Relaxed structures from a DFT study of interstitial O near the interface of amorphous HfO2 on amorphous In3GaZn2O8

They can include metastable forms and reference structures, such as a clean host or a free molecule. Learned potentials proposed many of the starting structures, and made any amorphous part.

A periodic cell (Ga10Hf40In30O161Zn20), relaxed in r2SCAN:
261
Lattice="11 0 0 0 11 0 0 0 26.6804" pbc="T T T"
O 4.374 5.773 0.333
In 1.734 9.26 0.275
O 5.082 0.024 0.52
Ga 0.83 4.094 0.749
O 3.49 8.278 0.726
In 9.621 1.85 0.948
O 10.511 5.408 0.929
Zn 5.071 1.884 1.097
O 0.416 7.791 1.131
O 7.015 5.306 1.414
Zn 6.907 7.393 1.418
O 7.42 9.677 1.478
O 8.855 7.354 1.584
In 9.612 9.402 1.793
O 0.584 2.624 1.919
O 0.695 10.222 1.903
In 1.876 0.963 1.991
O 1.951 5.067 1.973
In 4.868 9.518 1.961
In 3.66 6.524 2.112
Zn 7.221 0.426 2.299
In 8.884 5.269 2.342
O 3.57 2.165 2.421
Zn 5.933 4.127 2.441
Ga 0.734 6.459 2.414
O 9.234 0.42 2.475
O 6.434 2.282 2.51
O 9.142 3.204 2.755
O 5.394 7.618 2.756
O 3.126 10.415 2.928
Zn 3.028 3.811 3.284
O 2.116 7.349 3.298
O 4.605 5.026 3.452
O 5.777 10.716 3.543
O 10.505 5.925 3.672
In 1.528 9.258 3.698
Zn 4.236 0.863 3.833
O 10.255 9.089 3.884
Zn 7.756 2.446 3.969
In 10.992 3.379 3.982
O 7.879 5.616 4.232
O 0.69 1.267 4.252
In 9.937 0.127 4.509
In 5.765 6.577 4.657
In 9.232 7.375 4.665
O 1.852 3.951 4.773
O 7.996 0.689 4.932
O 7.277 8.092 4.867
In 6.631 9.939 5.316
O 3.486 1.343 5.485
O 9.771 3.633 5.626
O 7.032 3.092 5.673
O 3.829 6.906 5.658
O 1.841 9.308 5.75
Ga 8.068 4.646 5.851
In 1.529 1.139 6.222
In 2.598 5.262 6.21
O 4.735 9.701 6.319
O 6.302 5.507 6.358
O 10.646 0.027 6.506
O 9.888 7.928 6.548
Ga 3.345 8.462 6.507
Ga 4.246 0.403 6.893
In 7.613 1.421 6.948
Zn 5.479 3.579 6.859
Zn 0.311 9.158 6.966
O 7.457 10.346 7.196
O 5.554 1.561 7.404
O 8.81 5.301 7.436
O 3.809 4.226 7.49
O 0.992 5.519 7.451
In 10.561 3.96 7.653
O 2.719 0.283 7.887
O 0.838 2.242 7.905
Ga 9.126 7.04 7.926
O 9.064 2.309 8.072
Zn 6.338 6.05 8.17
O 2.825 8.074 8.237
In 10.293 0.558 8.548
O 7.517 7.539 8.734
O 6.319 4.064 8.788
O 0.481 9.745 8.843
Zn 1.455 6.704 8.951
In 7.012 9.654 9.08
Zn 2.118 1.912 9.333
O 10.394 7 9.271
Zn 5.408 1.286 9.412
In 4.3 4.438 9.546
In 2.628 9.768 9.503
O 4.97 10.355 9.576
O 7.276 1.179 9.7
In 7.995 3.328 9.745
O 9.036 10.005 9.713
O 10.021 4.215 9.78
O 5.256 6.411 9.821
O 3.974 2.416 9.864
O 2.632 5.62 10.205
Ga 10.491 8.775 10.229
O 10.413 1.175 10.503
O 2.299 0.427 10.716
O 1.329 7.999 10.67
Ga 9.772 5.878 10.756
In 6.987 7.039 10.999
In 3.735 7.165 11.105
In 8.516 0.529 11.249
O 1.635 2.927 11.161
O 7.979 5.226 11.161
O 6.654 9.078 11.165
O 9.138 7.627 11.315
In 10.587 3.003 11.572
O 3.542 9.134 11.563
Ga 5.147 10.099 11.555
Zn 0.748 0.351 11.82
O 8.477 2.66 11.761
In 3.555 1.888 11.904
O 10.776 9.664 12.039
O 4.057 4.047 12.063
In 2.022 4.752 12.073
O 10.852 5.209 12.143
O 5.432 0.866 12.22
O 5.381 6.746 12.54
In 1.315 8.317 12.744
Zn 8.017 4.17 12.896
O 10.789 1.468 13.133
O 2.577 6.559 13.127
In 9.109 8.762 13.083
O 8.081 10.679 13.062
Ga 4.96 5.082 13.253
O 2.604 0.955 13.53
O 5.205 9.825 13.657
O 6.379 4.098 13.82
O 10.687 7.468 13.832
O 1.214 3.881 13.909
Zn 5.838 8.016 14.006
O 7.698 7.691 14.08
Hf 6.353 0.404 14.208
Hf 10.942 5.544 14.314
Zn 3.37 10.33 14.295
O 9.19 4.521 14.397
Hf 1.169 1.985 14.64
O 2.235 8.751 14.584
Zn 9.766 0.683 14.673
O 4.279 5.278 14.983
O 5.219 1.916 15.095
Hf 3.087 6.982 15.301
O 0.463 10.907 15.349
O 8.058 0.511 15.402
Zn 8.25 6.719 15.584
O 10.468 2.417 15.681
O 1.442 5.873 15.742
O 4.857 7.949 15.698
Hf 5.779 3.906 15.786
O 2.476 2.25 16.167
O 9.972 5.954 16.201
O 5.852 10.722 16.155
O 3.121 10.634 16.265
O 7.469 2.857 16.41
Hf 9.27 3.841 16.43
O 6.894 5.48 16.4
Hf 1.35 9.727 16.676
Hf 4.321 1.144 16.816
O 2.334 7.821 17.143
O 7.628 7.955 17.071
Hf 5.794 8.927 17.205
Hf 7.786 0.966 17.328
O 4.545 3.408 17.317
O 10.716 8.308 17.364
Hf 0.574 6.461 17.54
O 0.221 4.177 17.596
O 9.463 10.727 17.677
Hf 2.078 3.299 17.796
O 9.265 2.144 18.208
O 8.693 4.712 18.196
O 5.918 1.3 18.278
O 2.511 5.419 18.305
Hf 7.101 6.021 18.358
Hf 9.006 8.85 18.375
O 5.324 7.404 18.484
O 4.505 9.923 18.536
O 7.214 10.064 18.535
O 1.276 10.668 18.474
O 3.346 1.79 18.609
O 0.897 2.172 19.082
Hf 10.497 0.61 19.212
O 6.013 4.755 19.294
Hf 5.152 3 19.42
Hf 10.108 3.722 19.426
O 2.708 4.457 19.436
O 10.806 5.891 19.478
O 8.389 7.19 19.498
Hf 3.71 8.203 19.511
O 1.603 7.764 19.811
O 10.026 9.501 20.015
Hf 5.923 10.796 20.036
Hf 2.485 0.715 20.099
O 6.798 2.342 20.428
O 4.485 1.083 20.724
O 9.821 1.981 20.677
O 8.709 4.525 20.713
Hf 1.59 5.82 20.683
O 3.7 6.596 20.739
O 2.737 9.784 20.798
O 5.095 9.088 20.932
O 0.626 0.231 21.007
O 0.421 4.051 21.108
Hf 9.34 6.355 21.157
Hf 0.729 9.113 21.206
O 4.476 3.693 21.252
O 7.333 10.677 21.401
O 2.293 2.007 21.709
Hf 7.445 3.441 21.892
O 0.139 7.014 21.891
Hf 0.296 2.189 22.083
O 8.06 7.633 22.075
Hf 4.454 5.508 22.304
O 6.473 5.222 22.39
O 2.27 5.648 22.564
Hf 3.917 9.176 22.638
Hf 4.145 2.17 22.677
Hf 8.241 9.541 22.655
O 10.255 9.415 22.807
O 1.985 8.588 22.851
O 4.208 0.07 23.134
O 8.943 5.453 23.087
O 6.197 2.358 23.235
O 8.889 2.658 23.212
O 4.842 7.411 23.303
O 0.618 0.692 23.73
O 4.026 4.065 23.675
O 0.435 3.264 23.833
Hf 7.309 6.608 23.802
Hf 1.357 6.891 23.848
O 8.645 10.948 24.235
O 7.327 8.667 24.264
Hf 9.73 4.231 24.525
Hf 7.545 1.717 24.644
O 3.214 1.851 24.587
Hf 10.528 10.268 24.697
O 6.149 0.205 24.92
O 10.958 5.918 24.937
O 3.764 9.227 24.872
O 5.78 5.808 24.983
O 2.823 6.33 25.061
Hf 4.141 0.147 25.286
Hf 1.177 1.912 25.277
O 0.598 8.517 25.251
O 8.054 3.516 25.462
O 8.423 6.257 25.506
Hf 3.861 4.333 25.638
Hf 4.516 7.4 25.591
Hf 7.301 9.919 26.08
O 10.854 0.586 26.209
O 10.597 3.147 26.205
O 9.303 9.168 26.224
O 2.172 3.52 26.301
Zn 6.779 4.695 26.288
O 5.299 3.169 26.381
Hf 10.042 7.124 26.368
O 2.394 0.317 26.527
O 7.946 0.978 26.618
O 6.068 8.307 26.55

A periodic cell (Ga10Hf40In30O161Zn20), relaxed in r2SCAN:
261
Lattice="11 0 0 0 11 0 0 0 26.6804" pbc="T T T"
O 4.36 5.742 0.336
In 1.718 9.266 0.281
O 5.063 0.006 0.517
Ga 0.83 4.092 0.74
O 3.465 8.267 0.735
O 10.503 5.405 0.919
In 9.614 1.845 0.95
Zn 5.065 1.878 1.07
O 0.387 7.798 1.132
O 6.992 5.303 1.436
Zn 6.897 7.399 1.434
O 7.418 9.656 1.486
O 8.844 7.345 1.602
In 9.618 9.395 1.803
O 0.574 2.626 1.915
O 0.706 10.213 1.93
In 1.866 0.96 2.013
O 1.935 5.051 1.989
In 4.854 9.507 1.966
In 3.656 6.504 2.108
Zn 7.221 0.418 2.273
In 8.874 5.261 2.336
O 3.563 2.167 2.403
Ga 0.726 6.462 2.403
O 9.237 0.411 2.482
O 6.402 2.266 2.523
Zn 5.92 4.115 2.465
O 9.126 3.196 2.757
O 5.377 7.609 2.772
O 3.131 10.415 2.958
Zn 3.017 3.799 3.295
O 2.115 7.333 3.297
O 4.589 5.017 3.474
O 5.795 10.703 3.544
O 10.512 5.902 3.668
In 1.56 9.24 3.745
Zn 4.274 0.882 3.804
O 10.278 9.084 3.901
Zn 7.75 2.412 3.965
In 10.983 3.406 3.967
O 0.699 1.286 4.242
O 7.89 5.616 4.231
In 9.964 0.126 4.519
In 5.77 6.571 4.663
In 9.243 7.367 4.668
O 1.858 3.892 4.815
O 8.023 0.676 4.948
O 7.284 8.082 4.881
In 6.648 9.935 5.323
O 3.522 1.369 5.456
O 9.792 3.651 5.636
O 7.058 3.072 5.672
O 3.859 6.883 5.724
Ga 8.082 4.636 5.84
O 1.875 9.188 5.808
In 1.557 1.284 6.203
In 2.623 5.235 6.223
O 6.31 5.471 6.343
O 4.75 9.697 6.337
O 10.715 0.063 6.514
O 9.896 7.958 6.543
Ga 3.396 8.43 6.592
Zn 5.493 3.559 6.85
Ga 4.258 0.413 6.862
In 7.638 1.416 6.967
Zn 0.32 9.184 6.969
O 7.482 10.339 7.2
O 5.574 1.548 7.404
O 8.808 5.334 7.425
O 1.006 5.553 7.437
O 3.817 4.179 7.501
In 10.562 3.998 7.662
O 2.718 0.336 7.836
O 0.865 2.309 7.915
Ga 9.136 7.078 7.924
O 9.094 2.313 8.08
Zn 6.44 6.02 8.146
O 2.967 8.072 8.394
In 10.345 0.573 8.559
O 7.539 7.563 8.736
O 6.364 4.03 8.774
O 0.537 9.733 8.863
Zn 1.415 6.687 8.97
In 7.047 9.678 9.095
O 10.402 7.019 9.264
Zn 5.43 1.288 9.417
Zn 2.111 2.022 9.375
In 2.654 9.912 9.457
In 4.357 4.419 9.551
O 4.945 10.364 9.572
O 7.301 1.146 9.69
O 9.09 10.017 9.718
In 8.036 3.33 9.752
O 10.05 4.241 9.785
O 5.334 6.372 9.752
O 4.001 2.416 9.88
O 2.678 5.618 10.172
Ga 10.531 8.777 10.264
O 10.462 1.206 10.509
O 2.301 0.497 10.72
In 3.75 7.33 10.683
O 1.317 7.894 10.732
Ga 9.799 5.906 10.768
In 6.994 7.048 11.037
O 8.005 5.252 11.146
O 6.609 9.07 11.129
In 8.57 0.551 11.246
O 1.659 2.987 11.168
O 9.161 7.655 11.32
In 10.623 3.036 11.612
O 3.5 9.146 11.559
Ga 5.124 10.107 11.56
O 8.509 2.678 11.754
Zn 0.776 0.363 11.86
In 3.576 1.917 11.933
O 4.056 4.062 12.058
In 2.052 4.824 12.065
O 10.836 9.664 12.056
O 5.438 0.865 12.197
O 10.877 5.24 12.154
O 5.237 6.804 12.445
In 1.367 8.31 12.795
Zn 8.121 4.228 12.89
O 8.064 10.652 13.007
In 9.128 8.772 13.101
O 10.788 1.478 13.152
Ga 4.981 5.134 13.194
O 2.262 6.447 13.434
O 2.595 0.94 13.525
O 6.426 4.146 13.69
O 5.189 9.828 13.65
O 1.224 3.869 13.908
O 10.677 7.533 13.905
O 7.66 7.627 13.969
Zn 5.796 7.998 13.954
Hf 6.376 0.377 14.186
Zn 3.376 10.334 14.343
O 9.298 4.567 14.379
Hf 0.074 5.615 14.357
Hf 1.192 2.004 14.648
Zn 9.793 0.701 14.726
O 2.261 8.729 14.693
O 5.239 1.902 14.993
O 4.342 5.281 14.952
O 8.084 0.379 15.387
Hf 3.105 6.915 15.393
O 0.487 10.907 15.363
Zn 8.28 6.735 15.517
O 10.491 2.398 15.714
Hf 5.887 3.882 15.665
O 4.867 7.948 15.67
O 1.494 5.799 15.951
O 2.514 2.376 16.154
O 9.997 5.994 16.22
O 5.854 10.751 16.163
O 7.557 2.781 16.277
O 6.976 5.441 16.334
O 3.112 10.725 16.283
Hf 9.29 3.876 16.4
Hf 1.377 9.738 16.672
Hf 4.389 1.208 16.803
O 7.625 7.949 17.014
Hf 5.783 8.918 17.191
Hf 7.786 0.931 17.304
O 4.902 3.269 17.261
O 2.44 7.814 17.313
O 10.748 8.331 17.37
O 0.083 4.135 17.616
Hf 0.534 6.475 17.642
O 9.452 10.707 17.667
Hf 1.957 3.27 17.81
O 8.618 4.659 18.189
O 5.952 1.243 18.332
O 9.21 2.09 18.272
O 3.323 4.724 18.289
Hf 7.065 6.012 18.314
Hf 8.986 8.835 18.345
O 5.282 7.389 18.433
O 4.467 9.896 18.517
O 7.197 10.008 18.525
O 1.258 10.688 18.468
O 3.34 1.869 18.593
O 2.025 5.23 18.808
O 0.872 2.147 19.149
Hf 10.452 0.583 19.24
Hf 5.18 3.036 19.392
Hf 10.023 3.698 19.44
O 6.012 4.817 19.358
Hf 3.584 8.169 19.391
O 10.668 5.902 19.517
O 8.315 7.192 19.474
O 1.46 7.769 19.802
O 9.973 9.505 20.009
Hf 5.873 10.727 20.018
Hf 2.473 0.709 20.058
O 6.759 2.441 20.495
O 4.473 1.059 20.701
O 9.791 1.968 20.722
O 8.681 4.529 20.734
O 3.561 6.559 20.659
O 2.696 9.754 20.745
Hf 1.461 5.855 20.767
O 5.047 9.039 20.904
O 0.608 0.212 21.009
O 4.274 3.708 21.147
O 0.447 4.032 21.075
Hf 9.252 6.375 21.145
Hf 0.677 9.124 21.209
O 7.286 10.676 21.393
O 2.275 1.95 21.707
O 0.055 7.005 21.926
Hf 7.441 3.481 21.964
Hf 0.297 2.169 22.08
O 7.992 7.647 22.089
Hf 4.38 5.495 22.215
O 6.394 5.221 22.383
Hf 4.125 2.163 22.635
O 2.237 5.673 22.611
Hf 3.882 9.158 22.588
Hf 8.174 9.558 22.675
O 1.939 8.588 22.83
O 10.19 9.427 22.813
O 4.188 0.049 23.113
O 8.847 5.415 23.097
O 6.16 2.377 23.259
O 8.857 2.642 23.276
O 4.77 7.383 23.28
O 4.01 4.068 23.629
O 0.581 0.688 23.734
O 0.414 3.261 23.822
Hf 7.241 6.608 23.802
Hf 1.333 6.918 23.892
O 7.246 8.67 24.275
O 8.59 10.949 24.268
Hf 9.706 4.217 24.533
O 3.189 1.844 24.551
Hf 7.494 1.736 24.687
Hf 10.482 10.271 24.702
O 6.114 0.209 24.93
O 10.905 5.928 24.924
O 3.727 9.216 24.866
O 5.737 5.802 24.992
O 2.776 6.335 25.111
Hf 4.11 0.137 25.261
Hf 1.162 1.907 25.274
O 0.57 8.53 25.259
O 8.043 3.527 25.513
O 8.368 6.293 25.514
Hf 3.863 4.323 25.601
Hf 4.479 7.399 25.591
Hf 7.261 9.912 26.09
O 10.832 0.58 26.218
O 10.592 3.141 26.202
O 9.269 9.163 26.227
O 5.297 3.138 26.331
O 2.167 3.523 26.282
Zn 6.755 4.717 26.305
Hf 10 7.125 26.368
O 2.377 0.325 26.522
O 6.027 8.301 26.576
O 7.906 0.978 26.658

A periodic cell (Ga10Hf40In30O161Zn20, charge -1, net moment 1 μB), relaxed in r2SCAN:
261
Lattice="11 0 0 0 11 0 0 0 26.6804" pbc="T T T"
O 4.354 5.788 0.31
In 1.737 9.26 0.252
O 5.05 0.069 0.557
Ga 0.826 4.097 0.746
O 3.493 8.288 0.726
In 9.616 1.864 0.934
O 10.519 5.413 0.943
Zn 5.035 1.931 1.107
O 0.441 7.781 1.129
O 7.005 5.334 1.405
Zn 6.917 7.422 1.408
O 7.409 9.664 1.468
O 8.867 7.364 1.596
In 9.609 9.409 1.782
O 0.578 2.628 1.921
O 0.69 10.217 1.892
In 1.866 0.963 1.984
O 1.954 5.067 1.974
In 4.86 9.53 1.962
In 3.656 6.533 2.099
Zn 7.205 0.452 2.213
In 8.875 5.278 2.33
O 3.549 2.174 2.436
Zn 5.933 4.151 2.429
Ga 0.732 6.453 2.418
O 9.223 0.427 2.466
O 6.424 2.304 2.5
O 9.13 3.213 2.75
O 5.388 7.629 2.749
O 3.115 10.419 2.937
Zn 3.017 3.826 3.288
O 2.115 7.344 3.306
O 4.598 5.037 3.445
O 5.779 10.741 3.524
O 10.5 5.923 3.676
In 1.517 9.255 3.687
Zn 4.225 0.868 3.835
O 10.248 9.095 3.878
Zn 7.741 2.438 3.957
In 10.979 3.386 3.978
O 7.868 5.622 4.225
O 0.677 1.275 4.252
In 9.925 0.134 4.498
In 9.218 7.381 4.647
In 5.752 6.585 4.65
O 1.838 3.961 4.776
O 7.989 0.698 4.933
O 7.264 8.1 4.865
In 6.619 9.953 5.295
O 3.473 1.346 5.488
O 9.757 3.636 5.623
O 7.014 3.095 5.662
O 3.818 6.913 5.658
O 1.823 9.313 5.742
Ga 8.054 4.647 5.84
In 1.514 1.137 6.22
In 2.582 5.274 6.21
O 6.285 5.509 6.35
O 4.719 9.709 6.302
O 10.628 0.031 6.499
O 9.87 7.93 6.535
Ga 3.328 8.471 6.499
Ga 4.232 0.405 6.898
In 7.594 1.426 6.943
Zn 5.463 3.583 6.852
Zn 0.291 9.162 6.957
O 7.431 10.35 7.183
O 5.537 1.569 7.405
O 8.789 5.303 7.426
O 0.971 5.523 7.447
O 3.794 4.233 7.484
In 10.542 3.963 7.652
O 2.7 0.281 7.885
O 0.82 2.244 7.9
Ga 9.097 7.046 7.91
O 9.045 2.312 8.064
Zn 6.314 6.047 8.165
O 2.8 8.079 8.223
In 10.273 0.565 8.544
O 7.488 7.543 8.716
O 6.299 4.063 8.782
O 0.457 9.751 8.833
Zn 1.431 6.709 8.948
In 6.986 9.656 9.068
Zn 2.087 1.915 9.342
O 10.361 7.003 9.256
Zn 5.39 1.295 9.419
In 4.278 4.436 9.543
In 2.605 9.769 9.5
O 4.955 10.364 9.557
O 7.259 1.185 9.694
In 7.978 3.328 9.742
O 9.01 10.011 9.698
O 9.997 4.212 9.776
O 5.233 6.408 9.817
O 3.948 2.416 9.866
O 2.607 5.616 10.192
Ga 10.459 8.779 10.215
O 10.385 1.184 10.5
O 1.291 7.999 10.65
O 2.269 0.426 10.722
Ga 9.739 5.878 10.739
In 6.957 7.042 10.999
O 1.605 2.929 11.144
O 7.948 5.225 11.149
In 3.71 7.152 11.111
In 8.494 0.529 11.247
O 6.634 9.085 11.151
O 9.103 7.627 11.302
O 3.521 9.132 11.514
Ga 5.124 10.1 11.548
In 10.562 3.002 11.602
Zn 0.718 0.354 11.827
O 8.448 2.661 11.759
In 3.522 1.893 11.913
O 10.737 9.664 12.018
O 4.033 4.052 12.061
In 1.992 4.746 12.065
O 10.824 5.22 12.121
O 5.401 0.873 12.204
O 5.358 6.754 12.539
In 1.272 8.307 12.719
Zn 7.974 4.17 12.891
O 10.765 1.458 13.135
O 2.557 6.555 13.082
In 9.072 8.763 13.074
O 8.054 10.686 13.063
Ga 4.923 5.093 13.261
O 2.581 0.984 13.556
O 5.168 9.826 13.623
O 6.349 4.126 13.832
O 10.646 7.472 13.813
O 1.147 3.86 13.879
Zn 5.803 8.024 14.019
O 7.664 7.693 14.077
Hf 6.311 0.408 14.213
Hf 10.895 5.538 14.291
Zn 3.335 10.337 14.291
O 9.159 4.499 14.378
O 2.224 8.756 14.516
Zn 9.721 0.672 14.662
Hf 1.133 1.986 14.695
O 4.245 5.293 14.984
O 5.189 1.943 15.073
Hf 3.041 7.003 15.288
O 0.423 10.899 15.345
O 8.011 0.495 15.414
Zn 8.216 6.74 15.599
O 10.389 2.388 15.665
O 1.398 5.868 15.68
O 4.821 7.959 15.706
Hf 5.745 3.924 15.8
O 5.765 10.706 16.108
O 2.409 2.343 16.212
O 9.929 5.938 16.179
O 3.049 10.649 16.256
O 7.437 2.868 16.408
Hf 9.248 3.845 16.426
O 6.86 5.497 16.411
Hf 1.288 9.72 16.703
Hf 4.246 1.164 16.771
O 2.256 7.845 17.053
O 7.61 7.985 17.07
Hf 5.768 8.945 17.211
Hf 7.766 0.984 17.336
O 4.492 3.451 17.33
O 10.685 8.293 17.394
Hf 0.567 6.413 17.516
O 0.156 4.13 17.582
O 9.455 10.722 17.687
Hf 2.079 3.367 17.93
O 5.856 1.323 18.206
O 9.229 2.135 18.226
O 8.663 4.709 18.203
O 2.226 5.435 18.402
Hf 7.071 6.014 18.375
Hf 8.992 8.843 18.39
O 3.311 1.7 18.548
O 5.334 7.391 18.482
O 7.196 10.11 18.525
O 1.247 10.639 18.503
O 4.513 9.911 18.562
O 0.875 2.154 19.115
Hf 10.475 0.594 19.237
O 6.067 4.662 19.299
Hf 5.056 2.978 19.398
Hf 10.04 3.708 19.436
O 10.76 5.9 19.487
O 8.358 7.18 19.499
Hf 3.793 8.211 19.6
O 2.975 3.987 19.786
O 1.702 7.743 19.854
O 10.022 9.489 20.036
Hf 5.961 10.908 20.035
Hf 2.461 0.71 20.089
O 6.766 2.123 20.355
Hf 1.675 5.696 20.514
O 4.431 1.112 20.716
O 9.804 1.957 20.692
O 3.842 6.513 20.696
O 8.655 4.479 20.77
O 2.745 9.803 20.836
O 0.627 0.227 21.028
O 5.114 9.133 20.981
O 0.412 4.04 21.06
Hf 9.359 6.326 21.149
Hf 0.754 9.068 21.2
O 4.925 3.641 21.409
O 7.357 10.673 21.393
O 2.304 2.055 21.703
Hf 7.211 3.401 21.797
O 0.159 7.015 21.865
Hf 0.302 2.191 22.055
O 8.092 7.651 22.056
Hf 4.502 5.556 22.345
O 6.534 5.312 22.419
O 2.313 5.641 22.461
Hf 8.282 9.544 22.631
Hf 4.137 2.167 22.7
Hf 3.915 9.218 22.665
O 10.288 9.415 22.811
O 1.999 8.577 22.866
O 9.04 5.553 23.114
O 4.216 0.105 23.162
O 8.763 2.749 23.192
O 6.17 2.302 23.291
O 4.829 7.448 23.31
O 0.649 0.689 23.73
O 3.991 4.069 23.657
Hf 1.355 6.834 23.749
O 0.39 3.249 23.813
Hf 7.376 6.63 23.802
O 8.672 10.967 24.228
O 7.381 8.679 24.256
Hf 9.694 4.235 24.508
Hf 7.558 1.726 24.642
O 3.223 1.874 24.625
Hf 10.552 10.262 24.686
O 6.163 0.185 24.947
O 0.001 5.896 24.947
O 3.761 9.256 24.894
O 5.797 5.83 24.963
O 2.847 6.311 24.989
O 0.604 8.502 25.242
Hf 4.154 0.17 25.317
Hf 1.166 1.921 25.272
O 8.072 3.492 25.531
O 8.454 6.224 25.529
Hf 3.841 4.34 25.617
Hf 4.511 7.403 25.573
Hf 7.333 9.903 26.059
O 10.851 0.597 26.202
O 10.606 3.158 26.201
O 9.33 9.164 26.225
O 2.166 3.53 26.301
Zn 6.777 4.712 26.274
O 5.292 3.199 26.385
Hf 10.09 7.114 26.352
O 2.383 0.323 26.535
O 6.074 8.312 26.52
O 7.945 0.958 26.641
